Relaxed structures from a DFT study of Ni on Ti's site at the top of the slip by 1/2[1-10] on (110) in TiN (Fm-3m)

They can include metastable forms and reference structures, such as a clean host or a free molecule. Learned potentials proposed many of the starting structures, and made any amorphous part.

A guest at one site (N60NiTi59, net moment 1.1 μB), relaxed in r2SCAN with the slip held:
120
Lattice="5.9855 -4.2324 0 5.9855 4.2324 0 0 -2.1162 22.8036" pbc="T T T"
Ti 4.489 -2.116 0.801
Ti 7.482 -2.116 0.795
N 1.496 0 0.797
N 4.489 0 0.796
N 7.482 0 0.797
N 10.475 0 0.796
Ti 4.489 2.116 0.801
Ti 7.482 2.115 0.799
Ti 5.985 -4.232 2.303
N 2.993 -2.116 2.296
N 5.986 -2.116 2.296
N 8.978 -2.116 2.296
Ti 2.993 0 2.303
Ti 5.985 0 2.303
Ti 8.978 0 2.303
N 5.985 2.116 2.296
Ti 4.487 -2.116 3.783
Ti 7.482 -2.117 3.78
N 1.496 0 3.792
N 4.49 0 3.791
N 7.482 0 3.792
N 10.474 0 3.791
Ti 4.491 2.116 3.783
Ti 7.482 2.117 3.781
Ti 5.984 -4.232 5.28
N 2.992 -2.117 5.291
N 5.987 -2.116 5.29
N 8.977 -2.116 5.29
Ti 2.994 0 5.28
Ti 5.983 0 5.284
Ti 8.981 0 5.284
N 5.986 2.116 5.291
Ti 4.489 -2.116 6.797
Ti 7.482 -2.113 6.803
N 1.496 0 6.774
N 4.495 0 6.782
N 7.482 0 6.784
N 10.469 0 6.782
Ti 4.489 2.116 6.797
Ti 7.482 2.113 6.801
Ti 5.98 -4.233 8.289
N 2.989 -2.114 8.31
N 5.99 -2.118 8.31
N 8.974 -2.118 8.31
Ti 2.999 0 8.289
Ti 5.993 0 8.301
Ti 8.971 0 8.301
N 5.99 2.118 8.31
Ti 7.482 -2.165 9.722
Ti 4.49 -2.116 9.702
N 1.496 0 9.674
N 4.478 0 9.719
N 7.482 0.001 9.729
N 10.486 0 9.719
Ti 4.489 2.117 9.702
Ti 7.482 2.165 9.722
Ti 4.54 -4.232 11.73
Ni 7.482 -4.233 11.653
N 4.489 -2.115 11.69
N 7.482 -2.077 11.703
N 10.475 -2.115 11.69
Ti 4.438 0 11.73
Ti 7.482 -0.001 11.687
N 7.482 2.077 11.703
N 5.968 -4.232 13.122
Ti 2.988 -2.105 13.106
Ti 5.991 -2.128 13.107
Ti 8.973 -2.128 13.107
N 3.01 0 13.122
N 5.978 0 13.084
N 8.985 0 13.084
Ti 5.99 2.127 13.106
Ti 7.482 -4.233 14.563
N 1.496 -2.116 14.62
N 4.489 -2.116 14.617
N 7.482 -2.117 14.619
N 10.475 -2.116 14.617
Ti 7.482 0.001 14.586
Ti 4.457 -4.233 14.663
Ti 4.522 0 14.663
N 5.992 -4.232 16.109
Ti 3.002 -2.108 16.114
Ti 5.979 -2.124 16.112
Ti 8.985 -2.124 16.112
N 2.987 0 16.109
N 5.999 0 16.125
N 8.965 0 16.125
Ti 5.977 2.124 16.114
Ti 4.492 -4.232 17.626
Ti 7.482 -4.233 17.616
N 1.496 -2.114 17.613
N 4.489 -2.116 17.615
N 7.482 -2.118 17.613
N 10.475 -2.116 17.615
Ti 4.487 0 17.626
Ti 7.482 0 17.603
N 5.988 -4.232 19.11
Ti 2.995 -2.117 19.108
Ti 5.982 -2.115 19.107
Ti 8.981 -2.115 19.107
N 2.99 0 19.11
N 5.989 0 19.109
N 8.975 0 19.109
Ti 5.983 2.115 19.108
Ti 4.49 -4.232 20.607
Ti 7.482 -4.231 20.606
N 1.496 -2.116 20.607
N 4.49 -2.116 20.609
N 7.482 -2.116 20.607
N 10.474 -2.116 20.609
Ti 4.488 0 20.607
Ti 7.482 -0.001 20.608
N 5.985 -4.232 22.104
Ti 2.992 -2.118 22.102
Ti 5.986 -2.114 22.103
Ti 8.978 -2.114 22.103
N 2.993 0 22.104
N 5.985 0 22.104
N 8.979 0 22.104
Ti 5.987 2.115 22.102

A guest at one site (N60NiTi59), relaxed in r2SCAN with the slip held:
120
Lattice="5.9855 -4.2324 0 5.9855 4.2324 0 0 -2.1162 22.8036" pbc="T T T"
Ti 4.493 -2.116 0.797
Ti 7.482 -2.115 0.796
N 1.496 0 0.795
N 4.489 0 0.796
N 7.482 0 0.795
N 10.474 0 0.796
Ti 4.485 2.116 0.797
Ti 7.482 2.115 0.802
Ti 5.985 -4.233 2.298
N 2.993 -2.116 2.292
N 5.988 -2.116 2.294
N 8.976 -2.116 2.294
Ti 2.993 -0.001 2.298
Ti 5.985 0.001 2.299
Ti 8.979 0.001 2.299
N 5.985 2.116 2.292
Ti 4.486 -2.116 3.776
Ti 7.482 -2.117 3.78
N 1.496 0 3.785
N 4.489 0 3.785
N 7.482 0 3.784
N 10.475 0 3.785
Ti 4.492 2.116 3.776
Ti 7.482 2.117 3.779
Ti 5.986 -4.233 5.274
N 2.993 -2.116 5.284
N 5.985 -2.116 5.283
N 8.978 -2.116 5.283
Ti 2.992 -0.001 5.274
Ti 5.986 0.001 5.274
Ti 8.978 0.001 5.274
N 5.985 2.117 5.284
Ti 4.49 -2.116 6.785
Ti 7.482 -2.114 6.789
N 1.496 0 6.775
N 4.489 0 6.773
N 7.482 -0.001 6.77
N 10.474 0 6.773
Ti 4.489 2.116 6.785
Ti 7.482 2.115 6.79
Ti 5.987 -4.232 8.287
N 2.989 -2.116 8.293
N 5.989 -2.117 8.294
N 8.975 -2.117 8.294
Ti 2.992 0 8.287
Ti 5.988 0 8.281
Ti 8.976 0 8.281
N 5.989 2.117 8.293
Ti 4.488 -2.116 9.685
Ti 7.482 -2.123 9.699
N 1.496 0 9.736
N 4.487 0 9.698
N 7.482 0 9.713
N 10.477 0 9.698
Ti 4.49 2.116 9.685
Ti 7.482 2.125 9.7
N 1.496 -2.108 11.69
N 4.49 -2.116 11.677
N 7.482 -2.123 11.69
N 10.474 -2.116 11.677
Ti 4.569 -0.001 11.671
Ti 7.482 -0.001 11.696
Ti 10.394 -0.001 11.671
Ti 7.482 -4.232 11.755
N 5.915 -4.232 12.988
N 3.064 0 12.988
Ti 2.981 -2.095 13.124
Ti 5.997 -2.138 13.124
Ti 8.967 -2.138 13.124
N 6 0 13.119
N 8.964 0 13.119
Ti 5.997 2.137 13.124
Ti 4.484 -4.232 14.608
N 1.496 -2.129 14.591
N 4.489 -2.116 14.617
N 7.482 -2.102 14.592
N 10.475 -2.116 14.617
Ti 4.494 0 14.608
Ti 7.482 0 14.595
Ni 7.482 -4.235 15.142
Ti 2.981 -2.082 16.095
Ti 5.997 -2.15 16.095
Ti 8.967 -2.15 16.095
N 5.993 0 16.115
N 8.971 0 16.115
Ti 5.997 2.15 16.095
N 5.884 -4.232 16.168
N 3.095 0 16.168
Ti 7.482 -4.232 17.627
N 1.496 -2.113 17.611
N 4.489 -2.116 17.608
N 7.482 -2.12 17.61
N 10.475 -2.116 17.608
Ti 7.482 0 17.614
Ti 4.46 -4.232 17.661
Ti 4.519 0 17.661
N 5.989 -4.232 19.114
Ti 2.994 -2.11 19.108
Ti 5.985 -2.122 19.109
Ti 8.979 -2.122 19.109
N 2.989 0 19.114
N 5.991 0 19.115
N 8.973 0 19.115
Ti 5.984 2.122 19.108
Ti 4.485 -4.232 20.616
Ti 7.482 -4.233 20.618
N 1.496 -2.115 20.613
N 4.489 -2.116 20.611
N 7.482 -2.117 20.613
N 10.475 -2.116 20.611
Ti 4.493 0 20.616
Ti 7.482 0 20.588
N 5.986 -4.232 22.104
Ti 2.996 -2.119 22.108
Ti 5.983 -2.113 22.106
Ti 8.98 -2.113 22.106
N 2.993 0 22.104
N 5.99 0 22.106
N 8.974 0 22.106
Ti 5.983 2.113 22.108

A guest at one site (N60NiTi59), relaxed in r2SCAN with the slip held:
120
Lattice="5.9855 -4.2324 0 5.9855 4.2324 0 0 -2.1162 22.8036" pbc="T T T"
Ti 7.482 -2.118 0.749
Ti 4.45 -2.116 0.837
N 1.496 0.001 0.802
N 4.488 0 0.801
N 7.482 0 0.802
N 10.476 0 0.801
Ti 4.528 2.116 0.837
Ti 7.482 2.117 0.787
Ti 5.981 -4.224 2.309
N 2.98 -2.116 2.312
N 5.986 -2.116 2.298
N 8.978 -2.116 2.298
Ti 2.997 0.008 2.309
Ti 5.984 -0.009 2.308
Ti 8.979 -0.009 2.308
N 5.998 2.116 2.312
Ti 4.484 -2.116 3.797
Ti 7.482 -2.116 3.781
N 1.496 0.002 3.795
N 4.489 0 3.793
N 7.482 -0.003 3.796
N 10.475 0 3.793
Ti 4.494 2.117 3.797
Ti 7.482 2.116 3.769
Ti 5.984 -4.232 5.283
N 2.991 -2.116 5.294
N 5.987 -2.116 5.29
N 8.977 -2.116 5.29
Ti 2.994 0 5.283
Ti 5.982 0 5.281
Ti 8.982 0 5.281
N 5.987 2.116 5.294
Ti 4.491 -2.116 6.799
Ti 7.482 -2.115 6.795
N 1.496 0 6.782
N 4.49 0 6.782
N 7.482 -0.001 6.782
N 10.474 0 6.782
Ti 4.487 2.117 6.799
Ti 7.482 2.115 6.795
Ti 5.986 -4.234 8.291
N 2.993 -2.116 8.303
N 5.986 -2.116 8.304
N 8.977 -2.116 8.304
Ti 2.992 -0.001 8.291
Ti 5.985 0.001 8.294
Ti 8.979 0.001 8.294
N 5.985 2.116 8.303
Ti 4.489 -2.116 9.701
Ti 7.482 -2.117 9.701
N 1.496 0 9.715
N 4.488 0 9.716
N 7.482 -0.001 9.717
N 10.476 0 9.716
Ti 4.49 2.117 9.701
Ti 7.482 2.117 9.702
Ti 4.491 -4.233 11.71
Ti 7.482 -4.233 11.713
N 1.496 -2.118 11.695
N 4.49 -2.116 11.693
N 7.482 -2.114 11.695
N 10.474 -2.116 11.693
Ti 4.488 0 11.71
Ti 7.482 0 11.712
N 5.986 -4.232 13.106
Ti 2.995 -2.116 13.115
Ti 5.984 -2.117 13.115
Ti 8.979 -2.117 13.115
N 2.992 0 13.106
N 5.988 0 13.104
N 8.976 0 13.104
Ti 5.983 2.117 13.115
Ti 4.487 -4.232 14.61
Ti 7.482 -4.235 14.61
N 1.496 -2.115 14.627
N 4.488 -2.116 14.63
N 7.482 -2.117 14.625
N 10.475 -2.116 14.63
Ti 4.491 0 14.61
Ti 7.482 0.001 14.636
N 5.989 -4.232 16.12
Ti 2.995 -2.108 16.132
Ti 5.987 -2.123 16.127
Ti 8.976 -2.123 16.127
N 2.989 0.001 16.12
N 5.991 -0.002 16.115
N 8.972 -0.002 16.115
Ti 5.983 2.125 16.132
Ti 4.455 -4.229 17.591
Ti 7.482 -4.242 17.624
N 1.496 -2.113 17.626
N 4.487 -2.117 17.626
N 7.482 -2.118 17.62
N 10.476 -2.117 17.626
Ti 4.523 0.003 17.591
Ti 7.482 0.004 17.631
N 5.89 -4.243 19.063
Ti 2.974 -2.086 19.136
Ti 5.982 -2.134 19.119
Ti 8.981 -2.134 19.119
N 3.088 -0.01 19.063
N 5.989 -0.002 19.121
N 8.975 -0.002 19.121
Ti 6.005 2.146 19.136
Ni 7.482 -4.054 20.092
Ti 4.505 -4.253 20.638
N 1.496 -2.189 20.645
N 4.489 -2.137 20.618
N 7.482 -2.108 20.644
N 10.474 -2.137 20.618
Ti 4.473 -0.021 20.638
Ti 7.482 -0.029 20.604
Ti 6 -2.155 22.1
Ti 8.964 -2.155 22.1
Ti 2.972 -2.073 22.091
N 5.987 0.001 22.108
N 8.977 0.001 22.108
Ti 6.006 2.159 22.091
N 5.935 -4.237 22.174
N 3.043 -0.005 22.174

A guest at one site (N60NiTi59, net moment 2 μB), relaxed in r2SCAN with the slip held:
120
Lattice="5.9855 -4.2324 0 5.9855 4.2324 0 0 -2.1162 22.8036" pbc="T T T"
Ti 4.488 -2.113 0.791
Ti 7.483 -2.113 0.791
N 1.496 0 0.789
N 4.477 0 0.805
N 7.494 0 0.805
N 10.475 0 0.789
Ti 4.488 2.113 0.792
Ti 7.483 2.113 0.792
Ti 5.985 -4.232 2.284
N 2.993 -2.116 2.29
N 5.985 -2.116 2.289
N 8.978 -2.116 2.29
Ti 2.963 0 2.32
Ti 5.985 0 2.293
Ti 9.008 0 2.32
N 5.985 2.116 2.289
Ti 4.486 -2.109 3.774
Ti 7.485 -2.109 3.774
N 1.49 0 3.793
N 4.489 0 3.779
N 7.482 0 3.779
N 10.481 0 3.793
Ti 4.486 2.109 3.773
Ti 7.485 2.109 3.773
Ti 5.985 -4.232 5.263
N 2.993 -2.116 5.284
N 5.985 -2.114 5.283
N 8.978 -2.116 5.284
Ti 3.003 0 5.276
Ti 5.985 -0.001 5.277
Ti 8.968 0 5.276
N 5.985 2.114 5.283
Ti 4.489 -2.121 6.793
Ti 7.482 -2.121 6.793
N 1.495 0 6.775
N 4.489 0 6.776
N 7.482 0 6.776
N 10.476 0 6.775
Ti 4.489 2.121 6.792
Ti 7.482 2.121 6.792
Ti 5.985 -4.232 8.292
N 2.993 -2.116 8.299
N 5.985 -2.117 8.298
N 8.978 -2.116 8.299
Ti 2.995 0 8.288
Ti 5.985 0 8.281
Ti 8.976 0 8.288
N 5.985 2.117 8.298
Ti 4.49 -2.116 9.697
Ti 7.481 -2.116 9.697
N 1.497 0 9.713
N 4.491 0 9.713
N 7.48 0 9.713
N 10.474 0 9.713
Ti 4.489 2.117 9.697
Ti 7.482 2.117 9.697
Ti 4.489 -4.233 11.709
Ti 7.482 -4.233 11.709
N 1.497 -2.116 11.693
N 4.491 -2.116 11.693
N 7.48 -2.116 11.693
N 10.474 -2.116 11.693
Ti 4.49 0 11.709
Ti 7.481 0 11.709
N 5.985 -4.233 13.108
Ti 2.995 -2.116 13.117
Ti 5.985 -2.117 13.125
Ti 8.976 -2.116 13.117
N 2.993 0 13.107
N 5.985 0.001 13.108
N 8.978 0 13.107
Ti 5.985 2.116 13.114
Ti 4.489 -4.237 14.614
Ti 7.482 -4.237 14.614
N 1.495 -2.116 14.631
N 4.489 -2.116 14.63
N 7.482 -2.116 14.63
N 10.476 -2.116 14.631
Ti 4.489 0.005 14.613
Ti 7.482 0.005 14.613
N 5.985 -4.23 16.123
Ti 3.003 -2.116 16.13
Ti 5.985 -2.115 16.129
Ti 8.968 -2.116 16.13
N 2.993 0 16.122
N 5.985 -0.002 16.123
N 8.978 0 16.122
Ti 5.985 2.116 16.143
Ti 4.486 -4.225 17.633
Ti 7.485 -4.225 17.633
N 1.49 -2.116 17.613
N 4.489 -2.116 17.626
N 7.482 -2.116 17.626
N 10.481 -2.116 17.613
Ti 4.486 -0.007 17.632
Ti 7.485 -0.007 17.632
N 5.985 -4.233 19.116
Ti 2.963 -2.116 19.086
Ti 5.985 -2.116 19.113
Ti 9.008 -2.116 19.086
N 2.993 0 19.116
N 5.985 0 19.117
N 8.978 0 19.116
Ti 5.985 2.116 19.121
Ti 4.488 -4.229 20.614
Ti 7.483 -4.229 20.614
N 1.496 -2.116 20.617
N 4.477 -2.116 20.601
N 7.494 -2.116 20.601
N 10.475 -2.116 20.617
Ti 4.488 -0.003 20.615
Ti 7.483 -0.003 20.615
N 5.985 -4.235 22.104
Ti 2.996 -2.116 22.105
Ni 5.985 -2.116 22.105
Ti 8.975 -2.116 22.105
N 2.993 0 22.105
N 5.985 0.003 22.105
N 8.978 0 22.105
Ti 5.985 2.116 22.105

A guest at one site (N60NiTi59, net moment 0.3 μB), relaxed in r2SCAN with the slip held:
120
Lattice="5.9855 -4.2324 0 5.9855 4.2324 0 0 -2.1162 22.8036" pbc="T T T"
Ti 4.49 -2.116 0.803
Ti 7.481 -2.116 0.798
N 1.497 0 0.8
N 4.489 0 0.799
N 7.482 0 0.799
N 10.475 0 0.799
Ti 4.488 2.116 0.802
Ti 7.482 2.115 0.802
Ti 5.985 -4.232 2.306
N 2.993 -2.116 2.299
N 5.986 -2.116 2.299
N 8.978 -2.116 2.299
Ti 2.993 0 2.307
Ti 5.985 0 2.306
Ti 8.978 0 2.307
N 5.985 2.116 2.299
Ti 4.488 -2.115 3.785
Ti 7.482 -2.118 3.785
N 1.496 0 3.795
N 4.49 0 3.794
N 7.481 0 3.795
N 10.474 0 3.794
Ti 4.491 2.115 3.786
Ti 7.482 2.118 3.787
Ti 5.983 -4.233 5.284
N 2.992 -2.117 5.295
N 5.987 -2.116 5.293
N 8.978 -2.116 5.293
Ti 2.993 0 5.285
Ti 5.983 0.001 5.288
Ti 8.98 -0.001 5.286
N 5.987 2.116 5.295
Ti 4.49 -2.118 6.797
Ti 7.482 -2.108 6.807
N 1.497 0 6.777
N 4.494 0 6.787
N 7.481 0 6.788
N 10.47 0 6.784
Ti 4.489 2.118 6.796
Ti 7.481 2.106 6.815
Ti 5.981 -4.232 8.288
N 2.984 -2.113 8.32
N 5.988 -2.118 8.314
N 8.976 -2.119 8.31
Ti 3 -0.003 8.294
Ti 5.994 0.001 8.311
Ti 8.971 0.003 8.305
N 5.992 2.118 8.32
Ti 7.485 -2.171 9.719
Ti 4.488 -2.112 9.704
N 1.507 -0.012 9.685
N 4.475 -0.002 9.731
N 7.483 -0.012 9.725
N 10.474 -0.002 9.709
Ti 4.491 2.11 9.702
Ti 7.481 2.201 9.758
Ni 7.223 -4.023 11.565
Ti 4.574 -4.249 11.708
N 4.524 -2.133 11.693
N 7.523 -2.076 11.707
Ti 4.468 -0.02 11.747
Ti 7.504 -0.035 11.686
N 7.54 1.974 11.721
N 4.528 2.096 11.689
N 5.975 -4.234 13.132
Ti 2.966 -2.1 13.086
Ti 5.984 -2.146 13.116
Ti 8.964 -2.132 13.1
N 3.024 -0.009 13.124
N 5.979 0.001 13.095
N 8.995 -0.003 13.09
Ti 5.997 2.158 13.095
Ti 7.501 -4.241 14.563
N 1.496 -2.118 14.619
N 4.49 -2.114 14.617
N 7.482 -2.118 14.619
N 10.482 -2.117 14.614
Ti 7.475 0.005 14.592
Ti 4.448 -4.233 14.664
Ti 4.511 0.005 14.668
N 5.988 -4.231 16.107
Ti 3.002 -2.11 16.113
Ti 5.983 -2.12 16.117
Ti 8.983 -2.122 16.112
N 2.986 0.001 16.113
N 5.998 -0.001 16.129
N 8.965 -0.001 16.123
Ti 5.98 2.121 16.116
Ti 4.489 -4.231 17.627
Ti 7.48 -4.235 17.61
N 1.496 -2.114 17.615
N 4.489 -2.117 17.616
N 7.482 -2.118 17.616
N 10.475 -2.115 17.616
Ti 4.486 0 17.624
Ti 7.486 0.001 17.602
N 5.989 -4.232 19.111
Ti 2.994 -2.116 19.11
Ti 5.983 -2.116 19.11
Ti 8.98 -2.116 19.108
N 2.99 0 19.111
N 5.989 0 19.109
N 8.975 0 19.112
Ti 5.982 2.116 19.113
Ti 4.49 -4.232 20.61
Ti 7.482 -4.231 20.61
N 1.497 -2.116 20.609
N 4.489 -2.116 20.61
N 7.482 -2.117 20.609
N 10.474 -2.116 20.611
Ti 4.489 0.001 20.612
Ti 7.482 -0.002 20.61
N 5.984 -4.233 22.106
Ti 2.991 -2.118 22.104
Ti 5.986 -2.114 22.104
Ti 8.978 -2.114 22.104
N 2.993 0 22.106
N 5.985 0 22.107
N 8.979 0 22.107
Ti 5.987 2.114 22.103

A guest at one site (N60NiTi59), relaxed in r2SCAN with the slip held:
120
Lattice="5.9855 -4.2324 0 5.9855 4.2324 0 0 -2.1162 22.8036" pbc="T T T"
Ti 4.489 -2.118 0.804
Ti 7.482 -2.118 0.804
N 1.497 0 0.804
N 4.49 0 0.806
N 7.481 0 0.806
N 10.474 0 0.804
Ti 4.489 2.118 0.804
Ti 7.482 2.118 0.804
Ti 5.985 -4.233 2.306
N 2.992 -2.116 2.3
N 5.985 -2.116 2.3
N 8.978 -2.116 2.3
Ti 2.992 0 2.31
Ti 5.985 0.001 2.303
Ti 8.979 0 2.31
N 5.985 2.116 2.301
Ti 4.49 -2.116 3.785
Ti 7.481 -2.116 3.785
N 1.497 0 3.794
N 4.488 0 3.793
N 7.483 0 3.793
N 10.474 0 3.794
Ti 4.489 2.116 3.785
Ti 7.481 2.116 3.785
Ti 5.985 -4.234 5.277
N 2.99 -2.116 5.285
N 5.985 -2.116 5.292
N 8.981 -2.116 5.285
Ti 2.993 0 5.286
Ti 5.985 0.002 5.275
Ti 8.978 0 5.286
N 5.985 2.116 5.291
Ti 4.482 -2.115 6.791
Ti 7.489 -2.115 6.791
N 1.497 -0.001 6.779
N 4.489 0.001 6.779
N 7.482 0.001 6.779
N 10.474 -0.001 6.779
Ti 4.484 2.116 6.799
Ti 7.487 2.116 6.799
Ti 5.985 -4.237 8.286
N 2.991 -2.116 8.297
N 5.985 -2.117 8.267
N 8.979 -2.116 8.297
Ti 2.991 0 8.302
Ti 5.985 0.005 8.286
Ti 8.979 0 8.302
N 5.985 2.116 8.325
Ti 4.499 -2.116 9.69
Ti 7.472 -2.116 9.69
N 1.495 -0.011 9.717
N 4.491 0.01 9.717
N 7.48 0.01 9.717
N 10.476 -0.011 9.717
Ti 4.476 2.116 9.715
Ti 7.495 2.116 9.715
N 4.188 -2.117 11.618
N 7.783 -2.117 11.618
Ti 4.499 -4.229 11.729
Ti 7.472 -4.229 11.729
N 1.455 -2.115 11.723
N 10.516 -2.115 11.723
Ti 4.498 -0.004 11.728
Ti 7.472 -0.004 11.728
Ni 5.985 -2.113 11.898
N 5.985 -4.212 13.12
N 2.993 0 13.131
N 5.985 -0.021 13.12
N 8.978 0 13.131
Ti 5.985 2.115 13.132
Ti 3.013 -2.117 13.196
Ti 8.958 -2.117 13.196
Ti 4.519 -4.183 14.62
Ti 7.452 -4.183 14.62
N 1.485 -2.116 14.65
N 10.485 -2.116 14.65
Ti 4.519 -0.05 14.62
Ti 7.452 -0.05 14.62
N 4.433 -2.116 14.693
N 7.538 -2.116 14.693
N 5.985 -4.229 16.136
Ti 5.985 -2.116 16.056
N 2.993 0 16.138
N 5.985 -0.003 16.136
N 8.978 0 16.138
Ti 5.985 2.117 16.13
Ti 2.946 -2.116 16.173
Ti 9.025 -2.116 16.173
Ti 4.49 -4.22 17.638
Ti 7.481 -4.22 17.638
N 1.488 -2.116 17.643
N 4.492 -2.116 17.622
N 7.479 -2.116 17.622
N 10.483 -2.116 17.643
Ti 4.49 -0.013 17.638
Ti 7.481 -0.013 17.638
N 5.985 -4.23 19.127
Ti 2.987 -2.116 19.134
Ti 5.985 -2.116 19.117
Ti 8.984 -2.116 19.134
N 2.993 0 19.12
N 5.985 -0.003 19.127
N 8.978 0 19.12
Ti 5.985 2.117 19.091
Ti 4.487 -4.232 20.62
Ti 7.484 -4.232 20.62
N 1.493 -2.116 20.625
N 4.489 -2.117 20.62
N 7.482 -2.117 20.62
N 10.478 -2.116 20.625
Ti 4.487 -0.001 20.62
Ti 7.484 -0.001 20.62
N 5.985 -4.232 22.114
Ti 2.999 -2.116 22.12
Ti 5.985 -2.116 22.11
Ti 8.972 -2.116 22.12
N 2.993 0 22.114
N 5.985 -0.001 22.114
N 8.978 0 22.114
Ti 5.985 2.116 22.113

A guest at one site (N60NiTi59), relaxed in r2SCAN with the slip held:
120
Lattice="5.9855 -4.2324 0 5.9855 4.2324 0 0 -2.1162 22.8036" pbc="T T T"
Ti 4.493 -2.116 0.8
Ti 7.482 -2.115 0.801
N 1.496 0 0.799
N 4.489 0 0.801
N 7.482 0 0.799
N 10.474 0 0.801
Ti 4.485 2.116 0.8
Ti 7.482 2.115 0.807
Ti 5.985 -4.233 2.303
N 2.993 -2.116 2.297
N 5.988 -2.116 2.299
N 8.976 -2.116 2.299
Ti 2.993 0 2.303
Ti 5.985 0 2.303
Ti 8.979 0 2.303
N 5.986 2.116 2.297
Ti 4.486 -2.116 3.779
Ti 7.482 -2.117 3.785
N 1.496 0 3.789
N 4.489 0 3.79
N 7.482 0 3.789
N 10.475 0 3.79
Ti 4.493 2.116 3.779
Ti 7.482 2.117 3.784
Ti 5.986 -4.233 5.279
N 2.993 -2.116 5.289
N 5.985 -2.116 5.287
N 8.978 -2.116 5.287
Ti 2.993 -0.001 5.279
Ti 5.986 0 5.278
Ti 8.978 0 5.278
N 5.985 2.117 5.289
Ti 4.49 -2.116 6.788
Ti 7.482 -2.115 6.794
N 1.496 0 6.78
N 4.489 0 6.778
N 7.482 0 6.775
N 10.475 0 6.778
Ti 4.489 2.117 6.788
Ti 7.482 2.115 6.795
Ti 5.987 -4.232 8.292
N 2.989 -2.116 8.297
N 5.989 -2.117 8.299
N 8.975 -2.117 8.299
Ti 2.992 0 8.292
Ti 5.988 0 8.285
Ti 8.976 0 8.285
N 5.989 2.117 8.297
Ti 4.488 -2.116 9.688
Ti 7.482 -2.123 9.704
N 1.496 -0.001 9.741
N 4.487 0 9.703
N 7.482 -0.001 9.718
N 10.477 0 9.703
Ti 4.49 2.116 9.688
Ti 7.482 2.124 9.706
N 1.496 -2.108 11.695
N 4.49 -2.115 11.681
N 7.482 -2.122 11.695
N 10.473 -2.115 11.681
Ti 4.568 -0.001 11.674
Ti 7.482 -0.002 11.702
Ti 10.396 -0.001 11.674
Ti 7.482 -4.231 11.76
N 5.916 -4.229 12.996
N 3.062 0.004 12.996
Ti 2.985 -2.096 13.125
Ti 5.999 -2.14 13.132
Ti 8.965 -2.14 13.132
N 5.999 0 13.123
N 8.965 0 13.123
Ti 5.993 2.136 13.125
Ti 4.487 -4.217 14.61
N 1.496 -2.114 14.596
N 4.488 -2.1 14.622
N 7.482 -2.068 14.596
N 10.476 -2.1 14.622
Ti 4.491 0.015 14.61
Ti 7.482 0.021 14.601
Ni 7.482 -4.364 15.142
Ti 6.004 -2.153 16.095
Ti 8.96 -2.153 16.095
Ti 2.992 -2.089 16.107
N 5.992 0.002 16.12
N 8.972 0.002 16.12
Ti 5.987 2.143 16.107
N 5.887 -4.225 16.172
N 3.092 0.007 16.172
Ti 7.482 -4.225 17.63
N 1.496 -2.114 17.617
N 4.49 -2.116 17.612
N 7.482 -2.12 17.613
N 10.474 -2.116 17.612
Ti 7.482 -0.003 17.621
Ti 4.461 -4.235 17.663
Ti 4.517 -0.002 17.663
N 5.99 -4.233 19.118
Ti 2.993 -2.11 19.114
Ti 5.984 -2.123 19.111
Ti 8.98 -2.123 19.111
N 2.989 -0.001 19.118
N 5.991 0.001 19.12
N 8.973 0.001 19.12
Ti 5.985 2.122 19.114
Ti 4.485 -4.232 20.619
Ti 7.482 -4.231 20.624
N 1.496 -2.115 20.618
N 4.489 -2.116 20.615
N 7.482 -2.117 20.617
N 10.475 -2.116 20.615
Ti 4.494 0 20.619
Ti 7.482 -0.001 20.594
N 5.986 -4.232 22.108
Ti 2.995 -2.12 22.112
Ti 5.983 -2.113 22.111
Ti 8.981 -2.113 22.111
N 2.993 0 22.108
N 5.99 0 22.111
N 8.974 0 22.111
Ti 5.983 2.113 22.112
